Relaxed structures: HgMnF6

One point defect at a time was put into HgMnF6: F vacancy; Mn vacancy; F interstitial. The perfect cell has 32 atoms. Its lattice was held, and the atoms relaxed.

HgMnF6 (R-3), spin-polarized, relaxed in r2SCAN:
{"group": "R-3", "cell": {"a": 5.081, "c": 14.218}, "sites": [["F", "18f", 0.0196, 0.7199, 0.4263], ["Hg", "3a", 0, 0, 0], ["Mn", "3b", 0, 0, 0.5]]}

HgMnF6 (R-3), spin-polarized, relaxed in PBEsol:
{"group": "R-3", "cell": {"a": 5.15, "c": 14.142}, "sites": [["F", "18f", 0.0098, 0.2918, 0.4261], ["Hg", "3a", 0, 0, 0], ["Mn", "3b", 0, 0, 0.5]]}

HgMnF6 (R-3), spin-polarized, relaxed in r2SCAN+rVV10:
{"group": "R-3", "cell": {"a": 4.997, "c": 14.118}, "sites": [["F", "18f", 0.0237, 0.6344, 0.0926], ["Hg", "3a", 0, 0, 0], ["Mn", "3b", 0, 0, 0.5]]}

A neutral F vacancy in HgMnF6 (R-3), 32-atom cell, spin-polarized, relaxed in r2SCAN:
31
Lattice="-5.0812 2.9336 -4.7394 5.0812 2.9336 -4.7394 0 -5.8672 -4.7394" pbc="T T T"
Mn 2.473 -1.339 -11.751
F 0.566 1.642 -10.938
F -1.73 -0.327 -10.763
F 1.006 -1.287 -10.703
Hg 5.028 -2.933 -9.43
Hg -2.272 1.387 -9.294
F -0.177 1.062 -8.428
F -3.787 -0.009 -8.267
F 4.103 -1.187 -8.215
F 1.898 -3.142 -8.14
F -3.274 -2.988 -8.101
F -0.487 -1.469 -8.139
F 1.655 3.274 -8.054
F -1.054 4.248 -8.144
Mn 4.926 0.052 -7.19
Mn 0.197 -0.162 -7.063
Mn -2.541 4.337 -7.095
F 1.025 1.207 -6.157
F 1.056 -4.41 -6.071
F 3.508 0.066 -6.077
F -1.495 0.205 -6.109
F -4.398 1.249 -6.116
F -1.879 2.989 -6.086
F -1.86 -2.999 -5.968
F 3.138 3.219 -5.954
F 0.947 -1.376 -5.942
Hg -2.697 -1.145 -4.853
Hg 0.056 2.729 -4.845
F -0.922 -1.566 -3.425
F 1.754 0.177 -3.442
F -1.137 1.471 -3.31

A neutral F vacancy in HgMnF6 (R-3), 32-atom cell, spin-polarized, relaxed in PBEsol:
31
Lattice="-5.15 2.9733 -4.7139 5.15 2.9733 -4.7139 0 -5.9467 -4.7139" pbc="T T T"
Mn 2.505 -1.398 -11.702
F 0.618 1.693 -10.829
F 1.027 -1.382 -10.668
F -1.777 -0.316 -10.703
Hg 5.105 -2.98 -9.401
Hg -2.382 1.418 -9.301
F -0.339 1.138 -8.338
F 4.245 -1.242 -8.157
F -3.816 -0.001 -8.203
F 1.895 -3.214 -8.085
F -3.339 -3.093 -8.065
F -0.497 -1.408 -8.117
F -1.077 4.362 -8.109
F 1.735 3.276 -8.042
Mn 5.024 0.032 -7.138
Mn -2.557 4.398 -7.052
Mn 0.137 -0.089 -7.036
F 3.579 0.035 -6.057
F -4.484 1.276 -6.087
F 0.977 1.264 -6.126
F 1.111 -4.5 -6.015
F 0.934 -1.317 -5.968
F -1.513 0.198 -6.03
F -1.853 3.07 -6.045
F -1.929 -3.084 -5.927
F 3.203 3.255 -5.932
Hg -2.673 -1.214 -4.829
Hg 0.048 2.8 -4.775
F -0.908 -1.653 -3.428
F 1.825 0.178 -3.412
F -1.15 1.515 -3.289

A neutral F vacancy in HgMnF6 (R-3), 32-atom cell, spin-polarized, relaxed in r2SCAN+rVV10:
31
Lattice="-4.997 2.885 -4.7061 4.997 2.885 -4.7061 0 -5.7701 -4.7061" pbc="T T T"
Hg -0.054 -0.023 -14.019
Mn 2.468 -1.286 -11.664
F 0.533 1.559 -10.899
F -1.7 -0.336 -10.672
F 1.016 -1.183 -10.594
Hg -2.198 1.361 -9.164
F -0.063 1.038 -8.407
F 3.944 -1.146 -8.156
F -3.74 -0.047 -8.242
F 1.87 -3.06 -8.098
F -0.503 -1.468 -8.104
F -1.052 4.102 -8.063
F -3.166 -2.873 -8.048
F 1.582 3.262 -7.981
Mn 4.828 0.053 -7.139
Mn 0.246 -0.199 -7.03
F -1.464 0.226 -6.125
F -4.269 1.201 -6.058
F 1.077 1.166 -6.124
F 0.956 -4.298 -6.03
F 3.449 0.095 -5.984
F -1.946 2.899 -6.014
F -1.734 -2.917 -5.935
F 0.941 -1.41 -5.884
F 3.092 3.151 -5.908
Hg 0.051 2.683 -4.881
Hg -2.672 -1.094 -4.824
F -0.914 -1.485 -3.376
F 1.637 0.171 -3.424
F -1.093 1.41 -3.321
Mn 2.443 1.377 -2.329

A neutral Mn vacancy in HgMnF6 (R-3), 32-atom cell, spin-polarized, relaxed in r2SCAN:
{"group": "R-3", "cell": {"a": 10.162, "c": 14.218}, "sites": [["F", "18f", 0.0078, 0.3579, 0.5729], ["F", "18f", 0.0114, 0.1732, 0.4101], ["F", "18f", 0.02, 0.8249, 0.9088], ["F", "18f", 0.0254, 0.1808, 0.7623], ["Hg", "3a", 0, 0, 0], ["Hg", "9e", 0, 0.5, 0], ["Mn", "9d", 0, 0.5, 0.5]]}

A neutral Mn vacancy in HgMnF6 (R-3), 32-atom cell, spin-polarized, relaxed in PBEsol (doubtful):
{"group": "R-3", "cell": {"a": 10.3, "c": 14.142}, "sites": [["F", "18f", 0.0121, 0.1769, 0.4108], ["F", "18f", 0.0124, 0.3207, 0.8975], ["F", "18f", 0.0265, 0.8262, 0.9136], ["F", "18f", 0.0396, 0.1823, 0.7608], ["Hg", "3a", 0, 0, 0], ["Hg", "9e", 0, 0.5, 0], ["Mn", "9d", 0, 0.5, 0.5]]}

A neutral Mn vacancy in HgMnF6 (R-3), 32-atom cell, spin-polarized, relaxed in r2SCAN+rVV10 (doubtful):
{"group": "R-3", "cell": {"a": 9.994, "c": 14.118}, "sites": [["F", "18f", 0.0117, 0.1725, 0.4136], ["F", "18f", 0.0126, 0.3176, 0.9085], ["F", "18f", 0.0127, 0.8198, 0.9062], ["F", "18f", 0.0261, 0.1779, 0.7602], ["Hg", "3a", 0, 0, 0], ["Hg", "9e", 0, 0.5, 0], ["Mn", "9d", 0, 0.5, 0.5]]}

A neutral F interstitial in HgMnF6 (R-3), 32-atom cell, spin-polarized, relaxed in r2SCAN:
{"group": "P-1", "cell": {"a": 7.542, "b": 7.542, "c": 7.542, "alpha": 84.7, "beta": 84.7, "gamma": 84.7}, "sites": [["F", "1b", 0, 0, 0.5], ["F", "2i", 0.0344, 0.5545, 0.169], ["F", "2i", 0.0525, 0.1148, 0.723], ["F", "2i", 0.1643, 0.7938, 0.8376], ["F", "2i", 0.1744, 0.5856, 0.4659], ["F", "2i", 0.1801, 0.2796, 0.3399], ["F", "2i", 0.1959, 0.074, 0.0017], ["F", "2i", 0.3201, 0.7117, 0.1705], ["F", "2i", 0.3295, 0.4135, 0.0413], ["F", "2i", 0.3389, 0.9272, 0.5639], ["F", "2i", 0.3651, 0.2102, 0.7157], ["F", "2i", 0.4669, 0.4304, 0.3382], ["F", "2i", 0.476, 0.9051, 0.8531], ["Hg", "2i", 0.251, 0.5052, 0.7554], ["Hg", "2i", 0.2578, 0.9817, 0.2844], ["Mn", "2i", 0.2505, 0.4944, 0.2542], ["Mn", "2i", 0.2657, 0.0017, 0.7836]]}

A neutral F interstitial in HgMnF6 (R-3), 32-atom cell, spin-polarized, relaxed in PBEsol:
{"group": "P-1", "cell": {"a": 7.588, "b": 7.588, "c": 7.588, "alpha": 85.48, "beta": 85.48, "gamma": 85.48}, "sites": [["F", "1b", 0, 0, 0.5], ["F", "2i", 0.0302, 0.5589, 0.1755], ["F", "2i", 0.0556, 0.1064, 0.7286], ["F", "2i", 0.1758, 0.584, 0.4702], ["F", "2i", 0.1767, 0.7908, 0.8357], ["F", "2i", 0.1776, 0.2849, 0.3358], ["F", "2i", 0.2031, 0.0707, 0.0007], ["F", "2i", 0.314, 0.7183, 0.1802], ["F", "2i", 0.3221, 0.4232, 0.0421], ["F", "2i", 0.3393, 0.9311, 0.5628], ["F", "2i", 0.3617, 0.2129, 0.7183], ["F", "2i", 0.4641, 0.4366, 0.3352], ["F", "2i", 0.4842, 0.9115, 0.8464], ["Hg", "2i", 0.2471, 0.9896, 0.2884], ["Hg", "2i", 0.2538, 0.5045, 0.7549], ["Mn", "2i", 0.2471, 0.5001, 0.2562], ["Mn", "2i", 0.2721, 0.001, 0.783]]}

A neutral F interstitial in HgMnF6 (R-3), 32-atom cell, spin-polarized, relaxed in r2SCAN+rVV10:
{"group": "P-1", "cell": {"a": 7.446, "b": 7.446, "c": 7.446, "alpha": 84.31, "beta": 84.31, "gamma": 84.31}, "sites": [["F", "1d", 0.5, 0, 0], ["F", "2i", 0.0027, 0.191, 0.0812], ["F", "2i", 0.0398, 0.3347, 0.4069], ["F", "2i", 0.1404, 0.5267, 0.0988], ["F", "2i", 0.1583, 0.8449, 0.2033], ["F", "2i", 0.1606, 0.0353, 0.5558], ["F", "2i", 0.1622, 0.3256, 0.7096], ["F", "2i", 0.281, 0.9484, 0.8761], ["F", "2i", 0.2891, 0.6289, 0.7903], ["F", "2i", 0.3433, 0.1756, 0.2785], ["F", "2i", 0.3437, 0.4664, 0.4255], ["F", "2i", 0.4343, 0.6582, 0.0793], ["F", "2i", 0.4625, 0.1703, 0.5922], ["Hg", "2i", 0.2462, 0.7499, 0.4923], ["Hg", "2i", 0.2839, 0.2619, 0.9781], ["Mn", "2i", 0.2155, 0.7364, 0.9969], ["Mn", "2i", 0.2522, 0.2509, 0.4929]]}
